Relaxed surfaces of CsSb9Te7Hf8Si16Nb8 (Cm)

Miller indices refer to the conventional cell with roughly a = 10.3 Å, b = 10.3 Å, c = 21.2 Å, beta = 97.0°. A slab's termination, or an adsorbate's site, needn't be the most stable one. Unless it was free, the lattice is the bulk crystal's, which may come from another functional.

A (001) slab (2 Cs, 16 Hf, 16 Nb, 18 Sb, 32 Si and 14 Te atoms), relaxed in r2SCAN+rVV10 with the first 80 atoms held:
98
Lattice="7.2816 0 0 0.0032 14.5632 0 0 0 37.4553" pbc="T T F"
Hf 1.813 1.813 12.503
Hf 5.469 1.813 12.524
Hf 1.813 5.47 12.503
Hf 5.47 5.469 12.503
Hf 1.815 9.095 12.503
Hf 5.47 9.095 12.524
Hf 1.815 12.752 12.503
Hf 5.471 12.75 12.503
Si 1.821 0 14.585
Si 5.46 -0.001 14.589
Si 0.001 1.821 14.589
Si 3.639 1.821 14.586
Si 1.82 3.642 14.582
Si 5.462 3.643 14.586
Si 0.001 5.461 14.585
Si 3.641 5.462 14.582
Si 1.822 7.282 14.585
Si 5.462 7.281 14.589
Si 0.003 9.103 14.589
Si 3.641 9.102 14.586
Si 1.822 10.924 14.582
Si 5.463 10.925 14.586
Si 0.003 12.742 14.585
Si 3.642 12.744 14.582
Nb 0.001 -0.001 16.57
Nb 3.639 -0.001 16.575
Nb 0.001 3.642 16.575
Nb 3.64 3.642 16.568
Nb 0.002 7.281 16.57
Nb 3.641 7.281 16.575
Nb 0.003 10.924 16.575
Nb 3.642 10.924 16.568
Sb 1.821 1.821 17.761
Sb 5.46 1.822 17.76
Sb 1.822 5.461 17.762
Sb 5.461 5.461 17.761
Sb 1.823 9.103 17.761
Sb 5.462 9.103 17.76
Sb 1.824 12.742 17.762
Sb 5.463 12.742 17.761
Sb 0 0 19.643
Sb 3.641 0 19.645
Sb 0.001 3.64 19.645
Sb 3.642 3.641 19.646
Sb 0.002 7.282 19.643
Sb 3.643 7.281 19.645
Sb 0.003 10.922 19.645
Sb 3.643 10.922 19.646
Nb 1.82 1.82 20.842
Nb 5.463 1.819 20.842
Nb 1.821 5.462 20.842
Nb 5.463 5.462 20.842
Nb 1.822 9.101 20.842
Nb 5.465 9.101 20.842
Nb 1.823 12.743 20.842
Nb 5.465 12.743 20.842
Si 1.82 0 22.825
Si 5.462 0 22.825
Si 0.001 1.819 22.825
Si 3.642 1.818 22.821
Si 1.82 3.641 22.821
Si 5.464 3.64 22.821
Si 0.001 5.462 22.825
Si 3.642 5.463 22.821
Si 1.821 7.282 22.825
Si 5.464 7.281 22.825
Si 0.002 9.101 22.825
Si 3.644 9.1 22.821
Si 1.821 10.922 22.821
Si 5.466 10.922 22.821
Si 0.003 12.743 22.825
Si 3.644 12.744 22.821
Hf 0 0 24.892
Hf 3.641 0 24.892
Hf 0.001 3.641 24.892
Hf 3.642 3.64 24.875
Hf 0.002 7.281 24.892
Hf 3.643 7.281 24.892
Hf 0.003 10.922 24.892
Hf 3.644 10.922 24.875
Cs 5.518 1.751 8.331
Sb 0.003 0 11.114
Te 3.64 0 11.099
Te 0.001 3.64 11.095
Te 3.641 3.639 11.062
Te 3.643 7.282 11.101
Te 3.644 10.923 11.078
Te 7.282 10.922 11.105
Sb 7.281 7.282 11.159
Te 1.822 1.82 26.314
Te 5.461 1.82 26.314
Te 1.823 5.461 26.314
Te 5.462 5.461 26.314
Te 1.822 9.102 26.326
Te 5.465 9.102 26.326
Te 1.822 12.742 26.326
Te 5.465 12.742 26.326
Cs 3.644 10.922 29.062

A (021) slab (3 Cs, 24 Hf, 24 Nb, 27 Sb, 48 Si and 21 Te atoms), relaxed in r2SCAN+rVV10 with the first 61 atoms held:
147
Lattice="10.2966 0 0 2.497 21.6952 0 0 0 31.1997" pbc="T T F"
Sb 5.148 2.136 12.721
Sb 10.297 2.139 12.721
Si 3.782 18.613 12.772
Si 6.358 18.616 12.773
Si 8.933 18.612 12.771
Si 11.505 18.61 12.77
Nb 2.576 3.3 13.005
Nb 7.722 3.301 13.005
Te 5.071 14.919 13.195
Te 10.219 14.919 13.192
Hf 2.497 16.282 13.537
Hf 7.645 16.287 13.517
Hf 5.149 7.235 13.966
Hf 10.297 7.219 13.962
Te 2.576 8.62 14.305
Te 7.722 8.621 14.305
Nb 5.071 20.239 14.495
Nb 10.219 20.24 14.492
Si 1.289 4.917 14.726
Si 3.862 4.921 14.726
Si 6.435 4.921 14.726
Si 9.008 4.917 14.726
Sb 2.497 21.392 14.774
Sb 7.645 21.392 14.776
Cs 10.307 11.483 15.004
Sb 2.575 1.527 15.222
Sb 7.723 1.527 15.222
Si 3.784 18.001 15.272
Si 6.357 17.999 15.271
Si 8.931 18.003 15.271
Si 11.507 18.005 15.271
Nb 5.149 2.69 15.505
Nb 10.297 2.689 15.507
Sb 2.499 14.337 15.702
Te 7.645 14.278 15.687
Hf 5.059 15.673 16.028
Hf 10.23 15.693 16.033
Hf 2.574 6.624 16.468
Hf 7.723 6.624 16.468
Te 5.149 8.01 16.806
Te 10.297 8.01 16.807
Nb 2.498 19.624 16.994
Nb 7.643 19.622 16.993
Si 1.287 4.31 17.228
Si 3.86 4.307 17.226
Si 6.437 4.307 17.226
Si 9.011 4.31 17.228
Sb 5.072 20.782 17.276
Sb 10.217 20.78 17.276
Sb 5.149 0.917 17.724
Sb 10.297 0.914 17.723
Si 3.784 17.39 17.773
Si 6.357 17.388 17.772
Si 8.931 17.391 17.775
Si 11.507 17.393 17.775
Nb 2.573 2.078 18.007
Nb 7.724 2.078 18.007
Te 5.071 13.697 18.195
Te 10.219 13.696 18.197
Hf 2.497 15.065 18.519
Hf 7.645 15.06 18.54
Te 5.053 17.001 7.767
Te 10.236 17.095 7.759
Te 2.591 9.181 8.55
Te 7.706 9.181 8.55
Hf 7.642 17.539 8.79
Hf 2.498 17.582 8.78
Hf 5.148 8.212 9.231
Hf 10.297 8.246 9.227
Sb 5.149 0.814 9.548
Sb 10.295 0.814 9.544
Nb 5.072 21.438 9.649
Nb 10.218 21.433 9.647
Cs 5.181 12.655 9.656
Si 1.293 5.975 9.785
Si 3.848 5.961 9.791
Si 6.45 5.961 9.792
Si 9.003 5.975 9.785
Sb 2.575 2.811 10.058
Sb 7.722 2.81 10.058
Si 3.772 19.312 10.336
Si 6.369 19.309 10.336
Si 8.92 19.306 10.34
Si 11.518 19.308 10.34
Nb 5.149 3.83 10.591
Nb 10.297 3.833 10.587
Te 2.494 15.469 10.579
Sb 7.651 15.501 10.622
Hf 5.082 16.94 11.021
Hf 10.207 16.928 11.01
Hf 2.575 7.784 11.45
Hf 7.722 7.785 11.45
Te 5.148 9.311 11.769
Te 10.297 9.313 11.761
Nb 2.496 20.875 12.054
Nb 7.646 20.877 12.056
Si 1.277 5.499 12.23
Si 3.875 5.499 12.235
Si 6.423 5.499 12.235
Si 9.02 5.499 12.23
Sb 2.573 0.397 12.272
Sb 7.723 0.398 12.271
Hf 5.148 6.009 19.017
Hf 10.295 6.033 19.033
Te 2.574 7.381 19.328
Te 7.719 7.386 19.329
Nb 5.075 19.05 19.473
Nb 10.214 19.047 19.477
Si 1.29 3.679 19.706
Si 3.854 3.671 19.73
Si 6.442 3.671 19.73
Si 9.006 3.679 19.706
Sb 7.645 20.233 19.814
Sb 2.496 20.231 19.854
Sb 2.564 0.231 20.229
Sb 7.732 0.231 20.229
Cs 5.089 10.252 20.209
Si 3.773 16.847 20.195
Si 11.51 16.837 20.198
Si 6.365 16.858 20.204
Si 8.926 16.851 20.207
Nb 5.148 1.458 20.468
Nb 10.296 1.48 20.467
Te 2.504 13.159 20.892
Hf 4.998 14.611 20.959
Hf 10.286 14.585 20.968
Hf 2.58 5.37 21.428
Hf 7.715 5.371 21.428
Sb 7.634 13.87 21.652
Nb 2.493 18.36 21.889
Nb 7.646 18.45 21.923
Te 5.147 6.593 21.975
Te 10.296 6.553 21.966
Si 1.321 3.063 22.158
Si 3.844 3.05 22.19
Si 6.451 3.051 22.189
Si 8.975 3.063 22.158
Sb 5.031 19.457 22.46
Sb 10.255 19.461 22.464
Si 3.778 16.285 22.61
Si 6.345 16.342 22.593
Si 8.956 16.349 22.598
Si 11.513 16.271 22.607
Nb 2.603 0.932 22.812
Nb 7.692 0.933 22.812
Sb 7.645 21.504 22.964
Sb 10.296 0.681 23.393

A (001) slab (1 Cs, 8 Hf, 8 Nb, 9 Sb, 16 Si and 7 Te atoms), relaxed in r2SCAN+rVV10 with the first 28 atoms held:
49
Lattice="7.2816 0 0 -0.0016 7.2816 0 0 0 34.5092" pbc="T T F"
Hf 1.811 1.812 12.503
Hf 5.468 1.813 12.503
Hf 1.812 5.468 12.503
Hf 5.467 5.468 12.524
Si 1.821 0 14.585
Si 5.46 0.001 14.589
Si 0 1.821 14.585
Si 3.639 1.82 14.582
Si 1.819 3.64 14.582
Si 5.46 3.639 14.586
Si 0 5.46 14.589
Si 3.637 5.461 14.586
Nb 0.001 0.001 16.57
Nb 3.639 0.001 16.575
Nb 0 3.639 16.575
Nb 3.639 3.639 16.568
Sb 1.821 1.821 17.762
Sb 5.46 1.821 17.761
Sb 1.82 5.46 17.761
Sb 5.459 5.46 17.76
Sb 0 0 19.643
Sb 3.641 0 19.645
Sb 0 3.641 19.645
Sb 3.64 3.641 19.646
Nb 1.819 1.82 20.842
Nb 5.462 1.82 20.842
Nb 1.819 5.462 20.842
Nb 5.461 5.462 20.842
Cs 5.51 5.511 8.43
Sb 0.006 0.006 11.096
Te 3.639 0.001 11.091
Te 0.001 3.639 11.091
Te 3.637 3.638 11.062
Si 1.82 0 22.825
Si 5.461 0 22.825
Si -0.001 1.82 22.825
Si 3.64 1.82 22.825
Si 1.819 3.64 22.825
Si 5.46 3.64 22.825
Si -0.002 5.461 22.825
Si 3.639 5.461 22.825
Hf 3.639 3.64 24.9
Hf 7.28 3.64 24.9
Hf 3.638 7.28 24.9
Hf 7.279 7.281 24.901
Te 1.819 1.819 26.319
Te 5.459 1.819 26.318
Te 1.818 5.46 26.318
Te 5.459 5.46 26.318

A (22-3) slab (4 Cs, 32 Hf, 32 Nb, 36 Sb, 64 Si and 28 Te atoms), relaxed in r2SCAN+rVV10 with the first 81 atoms held:
196
Lattice="7.2816 0 0 3.5277 45.8704 0 0 0 29.7934" pbc="T T F"
Sb 3.64 2.303 12.496
Sb 7.281 2.303 12.496
Te 1.764 15.918 12.534
Te 5.405 15.947 12.521
Sb 5.404 25.236 12.497
Sb 9.045 25.238 12.496
Sb 3.529 38.911 12.511
Te 7.167 38.883 12.523
Si 1.761 19.871 12.818
Si 5.405 19.873 12.817
Si 3.527 42.805 12.819
Si 7.167 42.802 12.819
Si 3.64 5.94 12.918
Si 7.281 5.943 12.915
Si 5.403 28.877 12.914
Si 9.044 28.874 12.914
Hf 3.591 17.978 13.639
Hf 7.217 17.96 13.647
Hf 5.339 40.888 13.632
Hf 8.996 40.889 13.633
Nb 1.819 4.121 13.697
Nb 5.461 4.121 13.698
Nb 1.762 22.416 13.707
Nb 5.404 22.412 13.709
Nb 3.584 27.055 13.696
Nb 7.223 27.055 13.696
Nb 7.166 45.345 13.708
Nb 3.527 45.351 13.706
Hf 3.639 8.56 13.772
Hf 7.28 8.56 13.772
Hf 5.403 31.495 13.772
Hf 9.044 31.48 13.778
Si 3.583 20.592 14.491
Si 7.225 20.588 14.492
Si 5.346 43.52 14.492
Si 8.988 43.523 14.489
Si 1.818 6.661 14.587
Si 5.461 6.661 14.587
Si 3.585 29.592 14.589
Si 7.222 29.592 14.588
Sb 1.82 1.289 14.911
Sb 5.459 1.288 14.911
Te 1.818 10.59 14.881
Te 5.46 10.589 14.881
Sb 3.582 24.225 14.912
Sb 7.224 24.226 14.912
Te 3.584 33.524 14.883
Te 7.223 33.525 14.882
Cs 3.646 14.018 15.399
Sb 3.64 3.739 15.842
Sb 7.28 3.737 15.842
Sb 5.403 26.674 15.842
Sb 9.044 26.675 15.841
Te 1.762 17.384 15.868
Sb 5.405 17.412 15.857
Te 3.527 40.318 15.866
Te 7.167 40.29 15.88
Si 1.761 21.303 16.165
Si 5.403 21.306 16.165
Si 3.528 44.245 16.162
Si 7.165 44.242 16.164
Si 3.639 7.375 16.26
Si 7.28 7.378 16.259
Si 5.403 30.314 16.261
Si 9.044 30.311 16.263
Nb 1.818 5.556 17.041
Nb 5.46 5.556 17.042
Hf 3.59 19.39 16.979
Hf 7.215 19.389 16.978
Nb 3.583 28.492 17.043
Nb 7.223 28.492 17.043
Hf 5.339 42.331 16.993
Hf 8.995 42.35 16.984
Nb 3.638 0.917 17.053
Nb 7.281 0.913 17.055
Hf 3.639 9.981 17.124
Hf 7.279 9.996 17.117
Nb 9.042 23.846 17.054
Nb 5.404 23.852 17.051
Hf 5.403 32.931 17.118
Hf 9.043 32.931 17.117
Sb 5.407 16.621 8.125
Te 3.538 39.558 8.091
Te 1.849 7.57 8.186
Te 7.222 30.329 8.2
Cs 3.172 11.285 8.76
Te 1.756 14.794 8.947
Sb 3.627 0.755 9.033
Sb 9.036 23.689 9.035
Te 7.194 37.743 8.977
Sb 7.293 0.736 9.079
Sb 5.413 23.661 9.053
Si 5.411 18.839 9.278
Si 3.538 41.648 9.485
Si 1.76 18.59 9.563
Si 7.161 41.549 9.567
Si 3.633 4.464 9.695
Si 7.29 4.467 9.693
Si 5.422 27.389 9.702
Si 9.024 27.388 9.699
Hf 3.497 16.594 10.298
Hf 7.305 16.588 10.303
Hf 5.409 39.523 10.335
Hf 8.924 39.57 10.316
Nb 1.82 2.658 10.416
Nb 5.463 2.653 10.407
Hf 3.533 7.077 10.422
Hf 7.398 7.09 10.406
Nb 3.584 25.588 10.405
Nb 7.224 25.586 10.414
Hf 5.511 30.016 10.412
Hf 8.934 30.016 10.416
Nb 1.753 20.988 10.46
Nb 5.412 20.981 10.478
Nb 3.578 43.941 10.458
Nb 7.119 43.93 10.468
Si 3.58 19.189 11.121
Si 7.226 19.18 11.126
Si 5.356 42.098 11.136
Si 8.98 42.142 11.125
Si 5.463 5.193 11.176
Si 3.582 28.126 11.169
Si 1.819 5.168 11.264
Te 5.458 9.085 11.278
Si 7.223 28.101 11.271
Te 3.582 32.008 11.312
Sb 3.576 22.836 11.471
Sb 7.231 22.842 11.483
Sb 5.355 45.803 11.501
Sb 8.981 45.756 11.468
Te 1.815 9.157 11.607
Te 7.221 32.082 11.586
Cs 8.989 35.511 11.759
Si 3.586 22.054 17.76
Si 7.22 22.052 17.76
Si 5.348 44.989 17.765
Si 8.986 44.995 17.765
Si 1.815 8.069 17.93
Si 5.462 8.056 17.916
Si 3.584 30.994 17.917
Si 7.219 31.007 17.932
Te 5.458 12.003 18.243
Te 3.579 34.924 18.225
Sb 1.823 2.737 18.266
Sb 5.455 2.74 18.267
Sb 3.578 25.674 18.266
Sb 7.228 25.67 18.265
Te 1.824 12.083 18.477
Te 7.217 35.019 18.492
Cs 9.269 38.334 18.965
Sb 3.625 5.125 19.276
Sb 7.295 5.098 19.255
Sb 5.418 28.031 19.256
Sb 9.028 28.06 19.277
Sb 3.536 41.782 19.335
Te 1.762 18.793 19.381
Te 5.403 18.794 19.408
Te 7.169 41.754 19.387
Si 1.762 22.799 19.505
Si 5.403 22.798 19.493
Si 3.529 45.741 19.503
Si 7.168 45.733 19.509
Si 3.638 8.717 19.612
Si 7.28 8.74 19.6
Si 9.042 31.649 19.612
Si 5.397 31.682 19.606
Hf 3.585 20.889 20.119
Hf 7.221 20.889 20.121
Hf 5.334 43.828 20.14
Hf 9.005 43.824 20.134
Nb 5.489 6.918 20.264
Nb 1.79 6.983 20.317
Nb 3.612 29.852 20.266
Nb 7.191 29.919 20.318
Nb 3.639 2.365 20.366
Nb 7.281 2.367 20.358
Nb 5.404 25.29 20.359
Nb 9.042 25.296 20.362
Hf 3.774 11.249 20.47
Hf 7.147 11.263 20.461
Hf 5.25 34.205 20.462
Hf 9.168 34.167 20.468
Si 1.811 0.483 21.067
Si 5.47 0.477 21.061
Si 3.59 23.401 21.063
Si 7.216 23.402 21.064
Si 5.466 9.282 21.168
Si 3.583 32.22 21.184
Si 1.808 9.368 21.261
Si 7.202 32.305 21.268
Sb 1.814 4.272 21.706
Sb 5.462 4.266 21.703
Sb 3.587 27.203 21.696
Sb 7.218 27.199 21.705
Te 3.532 35.905 21.976
Te 5.459 12.788 22.116

A (021) slab (3 Cs, 24 Hf, 24 Nb, 27 Sb, 48 Si and 21 Te atoms), relaxed in r2SCAN+rVV10 with the first 57 atoms held:
147
Lattice="10.2966 0 0 2.497 21.6952 0 0 0 30.9617" pbc="T T F"
Te 5.071 13.697 12.422
Te 10.219 13.696 12.424
Hf 2.497 15.065 12.747
Hf 7.645 15.06 12.767
Hf 5.149 5.996 13.192
Hf 10.297 6.012 13.196
Te 2.574 7.399 13.535
Te 7.724 7.398 13.535
Nb 5.071 19.018 13.722
Nb 10.219 19.017 13.725
Si 1.287 3.699 13.956
Si 3.86 3.695 13.956
Si 6.437 3.695 13.956
Si 9.011 3.699 13.956
Sb 2.497 20.169 14.006
Sb 7.645 20.17 14.004
Cs 5.159 10.261 14.234
Sb 2.575 0.304 14.452
Sb 7.723 0.304 14.452
Si 3.782 16.78 14.501
Si 6.358 16.783 14.501
Si 8.933 16.779 14.501
Si 11.505 16.776 14.501
Nb 5.149 1.467 14.737
Nb 10.297 1.467 14.735
Te 2.497 13.055 14.917
Sb 7.647 13.115 14.932
Hf 5.081 14.471 15.263
Hf 10.207 14.451 15.258
Hf 2.574 5.401 15.697
Hf 7.723 5.401 15.697
Te 5.149 6.787 16.037
Te 10.297 6.788 16.036
Nb 2.495 18.4 16.223
Nb 7.646 18.402 16.223
Si 1.289 3.084 16.455
Si 3.862 3.088 16.458
Si 6.435 3.088 16.458
Si 9.008 3.085 16.455
Sb 5.069 19.557 16.506
Sb 10.22 19.56 16.506
Si 3.782 16.169 17.004
Si 6.358 16.171 17.005
Si 8.933 16.168 17.003
Si 11.505 16.165 17.002
Sb 2.497 21.39 16.953
Sb 7.645 21.387 16.953
Nb 2.576 0.856 17.237
Nb 7.722 0.856 17.237
Te 5.071 12.474 17.427
Te 10.219 12.475 17.424
Hf 7.645 13.842 17.749
Hf 2.497 13.837 17.769
Hf 5.149 4.79 18.198
Hf 10.297 4.774 18.195
Te 2.576 6.176 18.537
Te 7.722 6.177 18.537
Te 2.564 7.913 7.774
Te 7.742 7.939 7.781
Hf 5.149 6.988 8.454
Hf 10.303 6.957 8.455
Sb 7.646 21.204 8.746
Sb 2.497 21.229 8.775
Nb 5.073 20.145 8.908
Nb 10.218 20.144 8.908
Si 1.305 4.71 9.029
Si 3.855 4.721 9.021
Si 6.445 4.722 9.02
Si 8.998 4.712 9.028
Cs 9.749 11.367 9.16
Sb 2.574 1.559 9.299
Sb 7.725 1.561 9.299
Sb 2.48 15.218 9.498
Si 3.825 18.043 9.59
Si 6.337 18.029 9.556
Si 8.95 18.033 9.558
Si 11.465 18.041 9.591
Te 7.643 14.495 9.73
Nb 5.15 2.582 9.827
Nb 10.298 2.579 9.831
Hf 5.111 15.706 10.363
Hf 10.166 15.717 10.382
Hf 2.579 6.537 10.681
Hf 7.724 6.537 10.681
Te 5.152 8.073 10.983
Te 10.304 8.058 10.996
Nb 2.497 19.611 11.276
Nb 7.643 19.628 11.271
Si 1.273 4.254 11.472
Si 3.877 4.251 11.468
Si 6.423 4.252 11.467
Si 9.026 4.253 11.471
Sb 5.067 20.839 11.506
Sb 10.222 20.838 11.506
Sb 5.149 0.847 11.942
Sb 10.297 0.848 11.942
Si 3.795 17.407 12.035
Si 6.359 17.418 12.027
Si 8.924 17.424 12.033
Si 11.493 17.41 12.039
Nb 2.574 2.05 12.246
Nb 7.724 2.05 12.246
Nb 5.072 17.818 18.714
Nb 10.218 17.818 18.711
Si 3.856 2.448 18.948
Si 6.441 2.448 18.948
Si 1.291 2.443 18.951
Si 9.006 2.443 18.951
Sb 2.497 19.014 19.021
Sb 7.645 19.017 19.022
Sb 5.071 20.718 19.448
Sb 10.22 20.718 19.448
Si 3.767 15.606 19.479
Si 6.372 15.603 19.48
Si 8.917 15.606 19.482
Si 11.523 15.608 19.481
Nb 5.149 0.236 19.68
Nb 10.297 0.231 19.683
Cs 10.286 8.926 19.797
Sb 2.512 11.804 19.933
Te 7.632 11.789 19.977
Hf 5.05 13.307 20.288
Hf 10.239 13.321 20.286
Hf 2.576 4.145 20.628
Hf 7.722 4.144 20.629
Nb 2.497 17.277 21.132
Nb 7.645 17.275 21.125
Te 5.149 5.29 21.18
Te 10.297 5.315 21.197
Si 1.31 1.819 21.398
Si 3.839 1.817 21.397
Si 6.458 1.817 21.398
Si 8.987 1.819 21.398
Sb 5.074 18.292 21.669
Sb 10.217 18.291 21.664
Si 6.339 15.149 21.918
Si 3.795 15.153 21.915
Si 8.946 15.15 21.924
Si 11.5 15.154 21.92
Nb 5.071 21.397 22.042
Nb 10.22 21.397 22.042
Sb 2.497 20.343 22.19
Sb 7.645 20.349 22.187
Hf 2.495 12.834 22.459
Hf 7.645 12.88 22.514
Te 10.202 11.919 23.166
Te 5.087 12.018 23.227

A (021) slab (4 Cs, 32 Hf, 32 Nb, 36 Sb, 64 Si and 28 Te atoms), relaxed in r2SCAN+rVV10 with the first 57 atoms held:
196
Lattice="10.2966 0 0 2.497 21.6952 0 0 0 35.964" pbc="T T F"
Te 2.497 13.055 14.917
Sb 7.647 13.115 14.932
Hf 5.081 14.471 15.263
Hf 10.207 14.451 15.258
Hf 2.574 5.401 15.697
Hf 7.723 5.401 15.697
Te 5.149 6.787 16.037
Te 10.297 6.788 16.036
Nb 2.495 18.4 16.223
Nb 7.646 18.402 16.223
Si 1.289 3.084 16.455
Si 3.862 3.088 16.458
Si 6.435 3.088 16.458
Si 9.008 3.085 16.455
Sb 5.069 19.557 16.506
Sb 10.22 19.56 16.506
Si 3.782 16.169 17.004
Si 6.358 16.171 17.005
Si 8.933 16.168 17.003
Si 11.505 16.165 17.002
Sb 2.497 21.39 16.953
Sb 7.645 21.387 16.953
Nb 2.576 0.856 17.237
Nb 7.722 0.856 17.237
Te 5.071 12.474 17.427
Te 10.219 12.475 17.424
Hf 7.645 13.842 17.749
Hf 2.497 13.837 17.769
Hf 5.149 4.79 18.198
Hf 10.297 4.774 18.195
Te 2.576 6.176 18.537
Te 7.722 6.177 18.537
Nb 5.071 17.795 18.727
Nb 10.219 17.795 18.724
Si 1.289 2.473 18.958
Si 3.862 2.477 18.958
Si 6.435 2.477 18.958
Si 9.008 2.473 18.959
Sb 2.497 18.948 19.006
Sb 7.645 18.947 19.008
Cs 10.307 9.039 19.237
Si 3.784 15.557 19.504
Si 6.357 15.554 19.503
Si 8.931 15.558 19.503
Si 11.507 15.561 19.503
Sb 5.072 20.777 19.454
Sb 10.22 20.777 19.454
Nb 5.149 0.245 19.738
Nb 10.297 0.245 19.739
Te 7.645 11.833 19.919
Sb 2.499 11.893 19.934
Hf 5.059 13.228 20.26
Hf 10.23 13.249 20.265
Hf 2.574 4.179 20.7
Hf 7.723 4.179 20.7
Te 5.149 5.565 21.038
Te 10.297 5.565 21.039
Te 2.568 7.863 7.733
Te 7.74 7.889 7.736
Hf 10.307 6.922 8.426
Hf 5.149 6.952 8.429
Sb 2.496 21.225 8.779
Sb 7.646 21.198 8.756
Nb 5.074 20.164 8.922
Nb 10.216 20.162 8.923
Si 1.305 4.678 9.014
Si 3.858 4.687 9.007
Si 6.443 4.688 9.005
Si 9.002 4.679 9.012
Cs 9.371 11.273 9.245
Sb 2.575 1.546 9.304
Sb 7.726 1.547 9.305
Sb 2.481 15.299 9.447
Si 3.816 18.072 9.598
Si 6.341 18.056 9.564
Si 8.945 18.057 9.566
Si 11.472 18.068 9.599
Te 7.636 14.553 9.699
Nb 5.151 2.558 9.824
Nb 10.299 2.556 9.827
Hf 5.103 15.742 10.35
Hf 10.171 15.746 10.367
Hf 2.583 6.508 10.644
Hf 7.726 6.506 10.645
Te 10.308 8.024 10.965
Te 5.156 8.053 10.954
Nb 2.496 19.629 11.295
Nb 7.643 19.634 11.292
Si 1.274 4.236 11.462
Si 3.879 4.232 11.458
Si 6.424 4.233 11.457
Si 9.028 4.235 11.461
Sb 5.068 20.834 11.526
Sb 10.22 20.833 11.527
Sb 5.149 0.842 11.952
Sb 10.297 0.845 11.953
Si 3.798 17.43 12.038
Si 6.358 17.423 12.034
Si 8.925 17.427 12.04
Si 11.486 17.431 12.041
Nb 2.575 2.035 12.252
Nb 7.724 2.036 12.252
Te 5.016 13.685 12.338
Te 10.273 13.668 12.335
Hf 7.644 15.046 12.72
Hf 2.495 15.108 12.704
Hf 5.151 5.979 13.184
Hf 10.299 5.992 13.194
Te 2.578 7.37 13.467
Te 7.724 7.373 13.465
Nb 5.074 19.019 13.759
Nb 10.214 19.018 13.762
Si 1.292 3.675 13.949
Si 3.859 3.674 13.95
Si 6.44 3.673 13.949
Si 9.007 3.676 13.95
Sb 2.496 20.176 14.031
Sb 7.644 20.18 14.032
Cs 5.141 10.239 14.304
Sb 2.574 0.303 14.475
Sb 7.723 0.303 14.475
Si 3.775 16.78 14.504
Si 6.359 16.78 14.502
Si 8.931 16.776 14.503
Si 11.511 16.775 14.505
Nb 5.149 1.465 14.747
Nb 10.297 1.465 14.746
Nb 2.498 17.179 21.212
Nb 7.643 17.176 21.21
Si 1.283 1.866 21.467
Si 3.865 1.862 21.464
Si 6.432 1.862 21.464
Si 9.014 1.866 21.467
Sb 5.072 18.339 21.486
Sb 10.218 18.337 21.486
Sb 2.497 20.161 21.927
Sb 7.646 20.162 21.927
Si 3.791 14.963 22.013
Si 6.351 14.958 22.014
Si 8.937 14.963 22.016
Si 11.501 14.967 22.014
Nb 5.07 21.329 22.205
Nb 10.221 21.329 22.205
Te 5.068 11.254 22.507
Te 10.225 11.273 22.493
Hf 2.499 12.629 22.747
Hf 7.644 12.618 22.762
Hf 5.149 3.565 23.244
Hf 10.296 3.58 23.258
Te 2.577 4.94 23.572
Te 7.719 4.941 23.572
Nb 5.071 16.607 23.712
Nb 10.22 16.608 23.714
Si 1.294 1.22 23.95
Si 9.003 1.22 23.95
Si 3.856 1.216 23.952
Si 6.44 1.216 23.952
Sb 2.497 17.796 24.012
Sb 7.645 17.796 24.013
Sb 5.071 19.502 24.428
Sb 10.22 19.501 24.428
Si 3.766 14.397 24.493
Si 6.377 14.395 24.489
Si 8.914 14.393 24.487
Si 11.525 14.395 24.49
Nb 2.497 20.704 24.663
Nb 7.645 20.699 24.665
Cs 5.138 7.713 24.821
Te 2.481 10.589 25.011
Sb 7.663 10.603 24.955
Hf 5.088 12.119 25.322
Hf 10.201 12.107 25.32
Hf 2.574 2.901 25.645
Hf 7.723 2.902 25.645
Nb 2.497 16.073 26.134
Nb 7.646 16.07 26.134
Te 10.297 4.049 26.218
Te 5.148 4.079 26.23
Si 1.307 0.579 26.397
Si 3.844 0.579 26.398
Si 6.452 0.58 26.398
Si 8.99 0.579 26.396
Sb 5.071 17.076 26.663
Sb 10.22 17.077 26.668
Si 3.798 13.956 26.939
Si 6.351 13.957 26.931
Si 8.945 13.955 26.925
Si 11.487 13.954 26.932
Nb 5.071 20.162 27.025
Nb 10.22 20.162 27.025
Sb 2.497 19.137 27.179
Sb 7.646 19.142 27.187
Hf 7.644 11.636 27.478
Hf 2.496 11.688 27.543
Te 5.054 10.724 28.197
Te 10.234 10.825 28.26
